Relaxed structures: Ag(111) on PbWO4(101) (scheelite structure)

The metal film is strained to fit the substrate, and the learned potential PET-MAD placed it. DFT then relaxed the substrate's upper half and the film's two nearest planes, with the rest of the film rigid.

The substrate's slab alone (48 O, 12 Pb and 12 W atoms), relaxed in r2SCAN+rVV10:
72
Lattice="-9.1961 -5.0349 0 2.9187 -10.0697 0 0 0 29.1258" pbc="T T F"
O -6.063 -11.206 5.5
O -3.971 -6.171 5.5
O -1.878 -1.137 5.5
Pb -3.567 -10.464 5.634
Pb -8.578 -5.429 5.634
Pb -1.475 -5.429 5.634
O -1.69 -11.973 6.036
O -6.701 -6.939 6.036
O 0.403 -6.939 6.036
O -1.52 -9.177 6.412
O -6.531 -4.143 6.412
O 0.573 -4.143 6.412
W -7.135 -11.947 6.676
W -5.043 -6.912 6.676
W -2.951 -1.877 6.676
O -6.559 -13.661 6.915
O -4.467 -8.626 6.915
O -2.374 -3.591 6.915
O -4.127 -11.619 7.589
O -2.034 -6.584 7.589
O 0.058 -1.549 7.589
W -3.546 -13.312 7.921
W -1.454 -8.277 7.921
W 0.639 -3.242 7.921
O -7.024 -11.069 8.241
O 0.08 -11.069 8.241
O -4.931 -6.034 8.241
O -6.93 -8.171 8.644
O 0.174 -8.171 8.644
O -4.838 -3.136 8.644
O -2.475 -9.197 9.067
O -7.486 -4.162 9.067
O -0.382 -4.162 9.067
Pb -5.011 -9.726 9.182
Pb 2.092 -9.726 9.182
Pb -2.919 -4.692 9.182
Pb -1.376 -11.193 10.389
Pb -6.387 -6.158 10.389
Pb 0.717 -6.158 10.389
O -3.955 -11.867 10.479
O -1.863 -6.832 10.479
O 0.23 -1.797 10.479
O -6.629 -12.804 10.931
O -4.537 -7.77 10.931
O -2.444 -2.735 10.931
O -6.507 -9.906 11.332
O 0.596 -9.906 11.332
O -4.415 -4.871 11.332
W -4.988 -12.722 11.645
W -2.896 -7.687 11.645
W -0.803 -2.652 11.645
O -2.322 -9.381 11.99
O -7.333 -4.346 11.99
O -0.229 -4.346 11.99
O -1.946 -12.339 12.655
O -6.957 -7.305 12.655
O 0.147 -7.305 12.655
W -6.377 -9.011 12.89
W 0.727 -9.011 12.89
W -4.284 -3.977 12.89
O -4.883 -11.781 13.133
O -2.791 -6.746 13.133
O -0.698 -1.711 13.133
O -4.711 -8.983 13.52
O 2.393 -8.983 13.52
O -2.619 -3.948 13.52
Pb -2.887 -10.529 13.933
Pb -7.898 -5.494 13.933
Pb -0.795 -5.494 13.933
O -7.438 -9.752 14.068
O -0.335 -9.752 14.068
O -5.346 -4.717 14.068

The strained film alone (56 Ag atoms), relaxed in r2SCAN+rVV10:
56
Lattice="-9.1961 -5.0349 0 2.9187 -10.0697 0 0 0 29.1258" pbc="T T F"
Ag -5.081 -11.392 16.367
Ag -2.036 -11.392 16.367
Ag -6.571 -8.875 16.367
Ag -3.527 -8.875 16.367
Ag -0.483 -8.875 16.367
Ag 2.562 -8.875 16.367
Ag -8.062 -6.357 16.367
Ag -5.018 -6.357 16.367
Ag -1.973 -6.357 16.367
Ag 1.071 -6.357 16.367
Ag -6.509 -3.84 16.367
Ag -3.464 -3.84 16.367
Ag -0.42 -3.84 16.367
Ag -1.911 -1.322 16.367
Ag -6.594 -12.175 18.642
Ag -3.55 -12.175 18.642
Ag -5.04 -9.657 18.642
Ag -1.996 -9.657 18.642
Ag 1.049 -9.657 18.642
Ag -6.531 -7.14 18.642
Ag -3.487 -7.14 18.642
Ag -0.442 -7.14 18.642
Ag -8.022 -4.622 18.642
Ag -4.977 -4.623 18.642
Ag -1.933 -4.622 18.642
Ag 1.111 -4.623 18.642
Ag -3.424 -2.105 18.642
Ag -0.379 -2.105 18.642
Ag -5.052 -12.96 20.911
Ag -6.543 -10.442 20.911
Ag -3.499 -10.442 20.911
Ag -0.454 -10.442 20.911
Ag -8.034 -7.925 20.911
Ag -4.989 -7.925 20.911
Ag -1.945 -7.925 20.911
Ag 1.099 -7.925 20.911
Ag -6.48 -5.408 20.911
Ag -3.436 -5.408 20.911
Ag -0.391 -5.408 20.911
Ag -4.927 -2.89 20.911
Ag -1.882 -2.89 20.911
Ag -0.329 -0.373 20.911
Ag -6.585 -13.799 23.264
Ag -5.031 -11.282 23.264
Ag -1.987 -11.282 23.264
Ag -6.522 -8.764 23.264
Ag -3.478 -8.764 23.264
Ag -0.433 -8.764 23.264
Ag -8.013 -6.247 23.264
Ag -4.969 -6.247 23.264
Ag -1.924 -6.247 23.264
Ag 1.12 -6.247 23.264
Ag -6.459 -3.729 23.264
Ag -3.415 -3.729 23.264
Ag -0.37 -3.729 23.264
Ag -1.861 -1.212 23.264
